Relaxed structures: amorphous Y0.9Zr0.1O0.94N0.4 on 4H-SiC

The learned potential PET-MAD made the insulator by melting and quenching. DFT then relaxed each cell, the stacks only partly.

A periodic stack with two interfaces, and hydrogen caps where the channel is cut (C120H24N20O44Si120Y36Zr4), relaxed in r2SCAN:
368
Lattice="9.2284 5.328 0 -9.2284 5.328 0 0 0 47.0656" pbc="T T T"
Si -1.519 7.947 0.018
Si 0.032 5.352 0.341
Si -3.091 5.343 0.369
C 0.003 1.75 0.609
C -3.035 1.77 0.559
C 3.098 1.793 0.637
C -4.61 4.426 0.624
C 1.535 4.402 0.59
C -7.659 4.472 0.576
C 4.599 4.487 0.579
C 3.09 7.117 0.577
C -1.542 9.731 0.604
C -1.527 4.462 0.654
C -3.091 7.12 0.651
C 0.046 7.122 0.651
Si -0.001 1.757 2.487
Si 3.072 1.778 2.5
Si -4.625 4.434 2.54
Si 1.548 4.43 2.526
Si 7.686 4.44 2.484
Si -7.683 4.451 2.471
Si 4.61 4.459 2.47
Si 0.017 7.116 2.55
Si 3.086 7.103 2.469
Si 6.16 7.086 2.462
Si -1.537 4.434 2.593
Si -3.087 7.115 2.558
C -1.538 0.888 3.142
C 1.538 0.888 3.142
C -6.152 3.552 3.142
C -3.076 3.552 3.142
C 0 3.552 3.142
C 3.076 3.552 3.142
C 6.152 3.552 3.142
C -4.614 6.216 3.142
C -1.538 6.216 3.142
C 1.538 6.216 3.142
C 4.614 6.216 3.142
C 0 8.88 3.142
Si -1.538 0.888 5.036
Si 1.538 0.888 5.036
Si -6.152 3.552 5.036
Si -3.076 3.552 5.036
Si 0 3.552 5.036
Si 3.076 3.552 5.036
Si 6.152 3.552 5.036
Si -4.614 6.216 5.036
Si -1.538 6.216 5.036
Si 1.538 6.216 5.036
Si 4.614 6.216 5.036
Si 0 8.88 5.036
C -3.076 1.776 5.666
C 0 1.776 5.666
C 3.076 1.776 5.666
C -7.69 4.44 5.666
C -4.614 4.44 5.666
C -1.538 4.44 5.666
C 1.538 4.44 5.666
C 4.614 4.44 5.666
C 7.69 4.44 5.666
C -3.076 7.104 5.666
C 0 7.104 5.666
C 3.076 7.104 5.666
Si -3.076 1.776 7.554
Si 0 1.776 7.554
Si 3.076 1.776 7.554
Si -7.69 4.44 7.554
Si -4.614 4.44 7.554
Si -1.538 4.44 7.554
Si 1.538 4.44 7.554
Si 4.614 4.44 7.554
Si 7.69 4.44 7.554
Si -3.076 7.104 7.554
Si 0 7.104 7.554
Si 3.076 7.104 7.554
C 0 0 8.178
C -4.614 2.664 8.178
C -1.538 2.664 8.178
C 1.538 2.664 8.178
C 4.614 2.664 8.178
C -6.152 5.328 8.178
C -3.076 5.328 8.178
C 0 5.328 8.178
C 3.076 5.328 8.178
C 6.152 5.328 8.178
C -1.538 7.992 8.178
C 1.538 7.992 8.178
Si 0 0 10.071
Si -4.614 2.664 10.071
Si -1.538 2.664 10.071
Si 1.538 2.664 10.071
Si 4.614 2.664 10.071
Si -6.152 5.328 10.071
Si -3.076 5.328 10.071
Si 0 5.328 10.071
Si 3.076 5.328 10.071
Si 6.152 5.328 10.071
Si -1.538 7.992 10.071
Si 1.538 7.992 10.071
C -3.076 1.776 10.702
C 0 1.776 10.702
C 3.076 1.776 10.702
C -7.69 4.44 10.702
C -4.614 4.44 10.702
C -1.538 4.44 10.702
C 1.538 4.44 10.702
C 4.614 4.44 10.702
C 7.69 4.44 10.702
C -3.076 7.104 10.702
C 0 7.104 10.702
C 3.076 7.104 10.702
H -3.076 1.776 11.772
H 0 1.776 11.772
H 3.076 1.776 11.772
H -7.69 4.44 11.772
H -4.614 4.44 11.772
H -1.538 4.44 11.772
H 1.538 4.44 11.772
H 4.614 4.44 11.772
H 7.69 4.44 11.772
H -3.076 7.104 11.772
H 0 7.104 11.772
H 3.076 7.104 11.772
H -3.076 1.776 15.632
H 0 1.776 15.632
H 3.076 1.776 15.632
H -7.69 4.44 15.632
H -4.614 4.44 15.632
H -1.538 4.44 15.632
H 1.538 4.44 15.632
H 4.614 4.44 15.632
H 7.69 4.44 15.632
H -3.076 7.104 15.632
H 0 7.104 15.632
H 3.076 7.104 15.632
C -3.076 1.776 16.702
C 0 1.776 16.702
C 3.076 1.776 16.702
C -7.69 4.44 16.702
C -4.614 4.44 16.702
C -1.538 4.44 16.702
C 1.538 4.44 16.702
C 4.614 4.44 16.702
C 7.69 4.44 16.702
C -3.076 7.104 16.702
C 0 7.104 16.702
C 3.076 7.104 16.702
Si 0 0 17.333
Si -4.614 2.664 17.333
Si -1.538 2.664 17.333
Si 1.538 2.664 17.333
Si 4.614 2.664 17.333
Si -6.152 5.328 17.333
Si -3.076 5.328 17.333
Si 0 5.328 17.333
Si 3.076 5.328 17.333
Si 6.152 5.328 17.333
Si -1.538 7.992 17.333
Si 1.538 7.992 17.333
C 0 0 19.227
C -4.614 2.664 19.227
C -1.538 2.664 19.227
C 1.538 2.664 19.227
C 4.614 2.664 19.227
C -6.152 5.328 19.227
C -3.076 5.328 19.227
C 0 5.328 19.227
C 3.076 5.328 19.227
C 6.152 5.328 19.227
C -1.538 7.992 19.227
C 1.538 7.992 19.227
Si -3.076 1.776 19.85
Si 0 1.776 19.85
Si 3.076 1.776 19.85
Si -7.69 4.44 19.85
Si -4.614 4.44 19.85
Si -1.538 4.44 19.85
Si 1.538 4.44 19.85
Si 4.614 4.44 19.85
Si 7.69 4.44 19.85
Si -3.076 7.104 19.85
Si 0 7.104 19.85
Si 3.076 7.104 19.85
C -3.076 1.776 21.738
C 0 1.776 21.738
C 3.076 1.776 21.738
C -7.69 4.44 21.738
C -4.614 4.44 21.738
C -1.538 4.44 21.738
C 1.538 4.44 21.738
C 4.614 4.44 21.738
C 7.69 4.44 21.738
C -3.076 7.104 21.738
C 0 7.104 21.738
C 3.076 7.104 21.738
Si -1.538 0.888 22.369
Si 1.538 0.888 22.369
Si -6.152 3.552 22.369
Si -3.076 3.552 22.369
Si 0 3.552 22.369
Si 3.076 3.552 22.369
Si 6.152 3.552 22.369
Si -4.614 6.216 22.369
Si -1.538 6.216 22.369
Si 1.538 6.216 22.369
Si 4.614 6.216 22.369
Si 0 8.88 22.369
C -1.538 0.888 24.262
C 1.538 0.888 24.262
C -6.152 3.552 24.262
C -3.076 3.552 24.262
C 0 3.552 24.262
C 3.076 3.552 24.262
C 6.152 3.552 24.262
C -4.614 6.216 24.262
C -1.538 6.216 24.262
C 1.538 6.216 24.262
C 4.614 6.216 24.262
C 0 8.88 24.262
Si -6.159 7.097 24.845
Si -3.07 1.777 24.929
Si -0.007 1.782 24.941
Si -4.614 4.437 24.895
Si -1.536 4.427 24.938
Si 1.518 4.446 24.902
Si 4.619 4.445 24.852
Si 7.693 4.449 24.911
Si -3.067 7.088 24.85
Si -0.011 7.11 24.925
Si 3.071 7.101 24.886
Si 1.539 9.755 24.899
C -3.071 7.058 26.741
C 3.066 7.087 26.746
C -4.628 4.449 26.778
C -1.54 4.416 26.846
C 4.619 4.433 26.78
C 1.504 4.452 26.779
C 7.676 4.468 26.796
C -6.163 7.09 26.753
C -0.053 7.123 26.815
C 6.131 7.108 26.82
C 1.54 9.736 26.786
C 0.011 1.78 26.851
Si -4.598 7.957 27.04
Si 1.561 2.692 27.438
Si -6.173 5.31 27.383
Si -3.076 5.285 27.421
Si 3.041 5.324 27.356
Si 6.153 5.35 27.447
Si 1.527 7.935 27.414
Si 4.573 8.001 27.413
Si 0.016 10.641 27.417
Si -0.033 5.357 27.48
Si -1.619 8.037 27.499
Si -1.561 2.64 27.617
O 1.818 2.705 29.042
O -4.746 2.79 29.016
O 3.108 5.22 28.965
O -6.232 5.396 29.039
O 1.607 7.786 29.036
O -3.089 5.334 29.079
O 6.021 5.324 29.119
O -0.036 5.473 29.121
N -2.011 8.141 29.131
O 0.112 10.533 29.053
N -1.618 2.509 29.313
Y 4.459 3.78 30.072
Y 0.273 2.286 30.45
Zr -4.699 5.489 30.395
Y 5.735 7.171 30.436
Y 1.774 5.949 30.524
Y -1.596 6.474 30.464
Y 1.74 9.358 30.503
Y -1.388 9.822 30.462
N -4.145 7.205 31.279
O -0.147 8.065 31.29
O -8.634 5.599 31.549
N -5.515 4.161 31.603
N 4.183 5.205 31.607
N 0.716 4.148 31.755
O 7.208 6.188 31.894
N 2.066 6.848 32.73
O -1.782 6.102 32.81
Y -0.895 3.94 33.238
Y 2.281 4.697 33.314
Zr -0.247 0.149 33.371
Y 5.561 5.552 33.4
Y -0.008 7.414 33.453
Y -3.568 7.457 33.517
Y 3.264 8.483 33.511
N -1.911 9.286 33.738
O -3.841 2.487 33.768
N -0.147 1.962 34.107
O 1.184 9.356 34.141
O 4.154 3.847 34.347
O 0.325 5.183 34.555
O -3.433 6.282 35.422
O 5.573 5.784 35.77
Y -3.622 2.581 35.888
Y 7.217 4.325 36.008
Y -1.437 5.633 36.074
O 3.361 8.147 36.208
Y 0.267 2.197 36.251
O -0.526 7.827 36.274
Y 1.297 9.08 36.436
O 9.054 5.389 36.485
N -1.66 3.425 36.628
Y 3.881 4.22 36.655
N 2.572 2.403 37.044
Y -4.261 6.502 37.588
N 5.869 3.518 37.685
N -2.106 5.967 38.165
O -4.676 4.394 38.474
Y -1.198 7.873 38.55
O 1.288 8.238 38.511
Y 3.507 7.628 38.57
Y -2.18 3.86 38.849
N 3.206 5.107 38.917
Y 2.275 2.529 39.186
N 5.679 7.064 39.432
Y 5.524 4.722 39.511
O -4.969 7.156 39.684
N 0.086 3.44 39.844
O -1.27 9.791 40.057
Y 1.201 5.388 40.185
O -7.7 5.799 40.168
O -0.329 6.988 40.409
Y -5.282 5.215 40.566
Y 0.862 9.049 40.586
O 3.166 8.264 40.788
Y -0.491 1.408 40.868
Zr -3.954 2.347 41.3
N -3.18 4.26 41.348
Y -1.461 5.843 41.878
O -2.338 1.353 42.189
N 0.81 5.507 42.569
O -5.884 5.588 42.644
O 0.531 1.706 42.775
O -2.548 7.388 42.949
O 0.643 9.008 42.871
O 4.295 6.455 43.013
O 3.558 3.286 43.059
Y 1.359 3.541 43.536
Y 2.101 7.082 43.557
Y -4.553 6.777 43.731
Y -7.647 5.474 43.911
Y -1.337 9.022 43.977
Y -2.809 1.956 44.22
Zr 4.361 4.75 44.199
N 6.211 5.234 45.174
N 2.777 5.323 45.237
O 1.56 2.429 45.407
O -4.496 2.743 45.377
O 4.696 2.821 45.449
O -1.385 2.974 45.445
O -5.9 5.495 45.396
O 1.508 8.073 45.386
O -0.111 10.493 45.379
O -1.498 7.65 45.518
Si 6.179 5.296 46.91
Si 3.025 5.36 46.935
Si 1.543 2.587 46.999
Si -4.581 2.652 46.974
Si -1.482 2.677 47.027
Si -6.106 5.38 46.995
Si 1.587 8.035 46.983
Si -0.018 10.619 46.996
Si 4.594 2.719 47.058

A periodic stack with two interfaces, and hydrogen caps where the channel is cut (C120H24N20O44Si120Y36Zr4), relaxed in r2SCAN:
368
Lattice="9.2284 5.328 0 -9.2284 5.328 0 0 0 47.3879" pbc="T T T"
Si -3.041 5.389 0.014
Si -4.586 7.958 0.009
Si 3.086 5.332 0.066
Si 1.53 7.923 0.053
Si -6.128 5.303 0.394
C 0.013 1.775 0.541
C -3.076 1.782 0.566
C 3.067 1.775 0.609
C -4.572 4.438 0.614
C -1.54 4.448 0.596
C 1.527 4.449 0.623
C 7.707 4.468 0.563
C -0.029 7.111 0.631
C 3.093 7.113 0.648
C 1.546 9.738 0.608
C 4.597 4.394 0.662
C -3.062 7.126 0.651
Si -3.075 1.777 2.464
Si -0.009 1.777 2.46
Si -4.597 4.43 2.546
Si -1.534 4.439 2.486
Si 1.527 4.441 2.501
Si 4.618 4.43 2.524
Si 7.695 4.45 2.468
Si -3.063 7.114 2.517
Si -0.011 7.098 2.502
Si 3.084 7.101 2.514
Si 3.072 1.784 2.554
Si 1.529 9.761 2.551
C -1.538 0.888 3.142
C 1.538 0.888 3.142
C -6.152 3.552 3.142
C -3.076 3.552 3.142
C 0 3.552 3.142
C 3.076 3.552 3.142
C 6.152 3.552 3.142
C -4.614 6.216 3.142
C -1.538 6.216 3.142
C 1.538 6.216 3.142
C 4.614 6.216 3.142
C 0 8.88 3.142
Si -1.538 0.888 5.036
Si 1.538 0.888 5.036
Si -6.152 3.552 5.036
Si -3.076 3.552 5.036
Si 0 3.552 5.036
Si 3.076 3.552 5.036
Si 6.152 3.552 5.036
Si -4.614 6.216 5.036
Si -1.538 6.216 5.036
Si 1.538 6.216 5.036
Si 4.614 6.216 5.036
Si 0 8.88 5.036
C -3.076 1.776 5.666
C 0 1.776 5.666
C 3.076 1.776 5.666
C -7.69 4.44 5.666
C -4.614 4.44 5.666
C -1.538 4.44 5.666
C 1.538 4.44 5.666
C 4.614 4.44 5.666
C 7.69 4.44 5.666
C -3.076 7.104 5.666
C 0 7.104 5.666
C 3.076 7.104 5.666
Si -3.076 1.776 7.554
Si 0 1.776 7.554
Si 3.076 1.776 7.554
Si -7.69 4.44 7.554
Si -4.614 4.44 7.554
Si -1.538 4.44 7.554
Si 1.538 4.44 7.554
Si 4.614 4.44 7.554
Si 7.69 4.44 7.554
Si -3.076 7.104 7.554
Si 0 7.104 7.554
Si 3.076 7.104 7.554
C 0 0 8.178
C -4.614 2.664 8.178
C -1.538 2.664 8.178
C 1.538 2.664 8.178
C 4.614 2.664 8.178
C -6.152 5.328 8.178
C -3.076 5.328 8.178
C 0 5.328 8.178
C 3.076 5.328 8.178
C 6.152 5.328 8.178
C -1.538 7.992 8.178
C 1.538 7.992 8.178
Si 0 0 10.071
Si -4.614 2.664 10.071
Si -1.538 2.664 10.071
Si 1.538 2.664 10.071
Si 4.614 2.664 10.071
Si -6.152 5.328 10.071
Si -3.076 5.328 10.071
Si 0 5.328 10.071
Si 3.076 5.328 10.071
Si 6.152 5.328 10.071
Si -1.538 7.992 10.071
Si 1.538 7.992 10.071
C -3.076 1.776 10.702
C 0 1.776 10.702
C 3.076 1.776 10.702
C -7.69 4.44 10.702
C -4.614 4.44 10.702
C -1.538 4.44 10.702
C 1.538 4.44 10.702
C 4.614 4.44 10.702
C 7.69 4.44 10.702
C -3.076 7.104 10.702
C 0 7.104 10.702
C 3.076 7.104 10.702
H -3.076 1.776 11.772
H 0 1.776 11.772
H 3.076 1.776 11.772
H -7.69 4.44 11.772
H -4.614 4.44 11.772
H -1.538 4.44 11.772
H 1.538 4.44 11.772
H 4.614 4.44 11.772
H 7.69 4.44 11.772
H -3.076 7.104 11.772
H 0 7.104 11.772
H 3.076 7.104 11.772
H -3.076 1.776 15.632
H 0 1.776 15.632
H 3.076 1.776 15.632
H -7.69 4.44 15.632
H -4.614 4.44 15.632
H -1.538 4.44 15.632
H 1.538 4.44 15.632
H 4.614 4.44 15.632
H 7.69 4.44 15.632
H -3.076 7.104 15.632
H 0 7.104 15.632
H 3.076 7.104 15.632
C -3.076 1.776 16.702
C 0 1.776 16.702
C 3.076 1.776 16.702
C -7.69 4.44 16.702
C -4.614 4.44 16.702
C -1.538 4.44 16.702
C 1.538 4.44 16.702
C 4.614 4.44 16.702
C 7.69 4.44 16.702
C -3.076 7.104 16.702
C 0 7.104 16.702
C 3.076 7.104 16.702
Si 0 0 17.333
Si -4.614 2.664 17.333
Si -1.538 2.664 17.333
Si 1.538 2.664 17.333
Si 4.614 2.664 17.333
Si -6.152 5.328 17.333
Si -3.076 5.328 17.333
Si 0 5.328 17.333
Si 3.076 5.328 17.333
Si 6.152 5.328 17.333
Si -1.538 7.992 17.333
Si 1.538 7.992 17.333
C 0 0 19.227
C -4.614 2.664 19.227
C -1.538 2.664 19.227
C 1.538 2.664 19.227
C 4.614 2.664 19.227
C -6.152 5.328 19.227
C -3.076 5.328 19.227
C 0 5.328 19.227
C 3.076 5.328 19.227
C 6.152 5.328 19.227
C -1.538 7.992 19.227
C 1.538 7.992 19.227
Si -3.076 1.776 19.85
Si 0 1.776 19.85
Si 3.076 1.776 19.85
Si -7.69 4.44 19.85
Si -4.614 4.44 19.85
Si -1.538 4.44 19.85
Si 1.538 4.44 19.85
Si 4.614 4.44 19.85
Si 7.69 4.44 19.85
Si -3.076 7.104 19.85
Si 0 7.104 19.85
Si 3.076 7.104 19.85
C -3.076 1.776 21.738
C 0 1.776 21.738
C 3.076 1.776 21.738
C -7.69 4.44 21.738
C -4.614 4.44 21.738
C -1.538 4.44 21.738
C 1.538 4.44 21.738
C 4.614 4.44 21.738
C 7.69 4.44 21.738
C -3.076 7.104 21.738
C 0 7.104 21.738
C 3.076 7.104 21.738
Si -1.538 0.888 22.369
Si 1.538 0.888 22.369
Si -6.152 3.552 22.369
Si -3.076 3.552 22.369
Si 0 3.552 22.369
Si 3.076 3.552 22.369
Si 6.152 3.552 22.369
Si -4.614 6.216 22.369
Si -1.538 6.216 22.369
Si 1.538 6.216 22.369
Si 4.614 6.216 22.369
Si 0 8.88 22.369
C -1.538 0.888 24.262
C 1.538 0.888 24.262
C -6.152 3.552 24.262
C -3.076 3.552 24.262
C 0 3.552 24.262
C 3.076 3.552 24.262
C 6.152 3.552 24.262
C -4.614 6.216 24.262
C -1.538 6.216 24.262
C 1.538 6.216 24.262
C 4.614 6.216 24.262
C 0 8.88 24.262
Si 1.548 4.453 24.842
Si -6.142 7.092 24.847
Si -0.004 1.763 24.865
Si -4.623 4.45 24.913
Si -1.54 4.443 24.894
Si 4.621 4.439 24.9
Si -3.073 7.107 24.916
Si -0.011 7.104 24.91
Si 3.075 7.103 24.897
Si 6.14 7.11 24.923
Si -1.532 9.759 24.93
Si 1.534 9.753 24.937
C -6.154 7.083 26.727
C -0.001 1.757 26.836
C -1.52 4.43 26.782
C 4.621 4.428 26.768
C -4.631 4.484 26.794
C 1.562 4.457 26.754
C -3.077 7.097 26.794
C -0.023 7.081 26.803
C 3.053 7.09 26.765
C 6.122 7.118 26.849
C 1.523 9.728 26.839
C -1.531 9.765 26.827
Si 1.562 2.67 26.981
Si -4.714 2.73 27.409
Si -1.545 2.674 27.423
Si -3.061 5.328 27.414
Si 0.018 5.313 27.387
Si 3.128 5.329 27.448
Si 6.143 5.298 27.415
Si 1.515 7.933 27.439
Si -4.631 7.979 27.441
Si -6.202 5.337 27.523
Si -1.561 7.977 27.499
Si 0.009 10.606 27.569
O -4.925 2.861 29.02
O 0.198 5.198 29.038
O -1.488 2.683 29.073
O -2.923 5.255 29.054
N 3.094 5.338 29.147
O 6.108 5.3 29.071
O 1.461 7.728 29.093
N -4.763 7.899 29.094
O -1.555 8.001 29.115
N -6.344 5.513 29.196
N 0.053 0.036 29.281
Y 5.827 7.282 30.103
Y 1.202 1.694 30.176
Y -4.521 6.136 30.302
Zr 1.713 5.992 30.357
Y 4.509 4.174 30.523
Y -1.309 4.443 30.465
Y -1.453 9.636 30.507
Y 1.939 9.295 30.561
O -0.214 2.739 31.671
O -3.026 4.025 31.749
O 2.436 7.338 31.747
O 2.585 4.392 31.808
N 5.712 5.945 31.822
O -4.136 7.674 31.835
O -0.193 5.724 31.944
O -6.891 6.16 31.892
N 0.166 9.398 31.971
Y -2.373 2.273 33.18
Y 3.754 5.916 33.241
Zr 0.655 4.179 33.344
Y 0.526 7.577 33.299
Y 3.558 2.25 33.354
Y -8.606 5.665 33.446
Y -2.402 5.722 33.514
O 1.384 2.423 34.241
N -1.159 3.97 34.306
N 1.685 5.745 34.304
N -4.432 6.078 34.507
O 4.929 7.472 34.458
O -1.295 0.897 34.598
O 4.613 4.13 34.592
N -1.433 7.532 34.619
O 1.434 9.315 34.69
Y -5.425 4.1 35.142
Y -3.382 7.896 35.612
Y 5.924 5.856 35.92
Y -0.356 2.65 36.058
Y -0.306 8.857 36.243
Y 1.918 5.711 36.546
N 6.659 4.07 37.148
O -2.161 1.768 37.32
N 0.912 3.958 37.303
N -5.3 4.111 37.261
O -8.835 5.366 37.404
O 0.729 7.402 37.445
O 4.141 5.942 37.463
Y -6.867 4.928 38.509
Y 4.656 7.896 38.573
Zr 8.047 5.739 38.667
Y 4.939 4.241 38.815
Y 0.813 3.756 39.44
Y 0.591 7.511 39.592
N 2.699 8.327 39.726
N -0.467 1.918 39.812
O 3.017 3.694 39.89
O -0.641 9.282 39.884
O 6.215 5.647 39.965
O -0.329 5.579 40.234
O -6.044 5.819 40.345
O -3.541 7.934 40.291
O -3.554 3.608 40.67
Y -2.019 2.065 41.274
Y 3.76 2.293 41.34
Y -2.192 5.481 41.391
Y -5.699 4.049 41.454
Y -2.24 9.208 41.461
O -1.467 3.829 42.721
O 7.448 5.7 42.657
O -1.492 7.468 42.793
O -3.784 5.655 43.041
O 5.198 3.323 43.088
O 2.466 2.089 43.197
N 2.224 9.106 43.352
O 2.03 5.183 43.477
Y 0.289 3.935 44.234
Zr -3.035 7.28 44.314
Y 0.078 8.491 44.276
Y 3.445 3.786 44.379
Y -3.153 3.896 44.432
Y 2.922 7.106 44.441
Y -6.968 5.72 44.485
Y 7.527 6.017 44.742
N -1.48 2.769 45.513
N -8.974 5.211 45.505
N -4.681 2.824 45.559
N -1.649 8.047 45.588
O 1.693 2.737 45.688
O -0.022 5.367 45.717
O -4.632 7.773 45.747
O 5.911 5.224 45.774
O 3.153 5.383 45.85
O -3.096 5.545 45.755
O 1.461 7.833 45.816
Si -1.53 2.693 47.238
Si -9.181 5.321 47.238
Si 1.528 2.699 47.332
Si -0.011 5.352 47.336
Si -1.549 8.023 47.293
Si 4.614 7.983 47.254
Si 6.092 5.306 47.382
